Relaxed crystal structures

Ti4Os3Be (P4/mmm), relaxed in r2SCAN:
{"group": "P4/mmm", "cell": {"a": 3.072, "c": 12.006}, "sites": [["Ti", "2g", 0, 0, 0.1281], ["Ti", "2g", 0, 0, 0.3832], ["Os", "1c", 0.5, 0.5, 0], ["Os", "2h", 0.5, 0.5, 0.2585], ["Be", "1d", 0.5, 0.5, 0.5]]}

Ti4Os3Be (Im-3m), relaxed in r2SCAN:
{"group": "Im-3m", "cell": {"a": 6.121}, "sites": [["Ti", "8c", 0.25, 0.25, 0.25], ["Os", "6b", 0, 0.5, 0.5], ["Be", "2a", 0, 0, 0]]}

TiPt2 (Immm), relaxed in r2SCAN:
{"group": "Immm", "cell": {"a": 2.848, "b": 3.721, "c": 8.635}, "sites": [["Ti", "2a", 0, 0, 0], ["Pt", "4i", 0, 0, 0.3402]]}
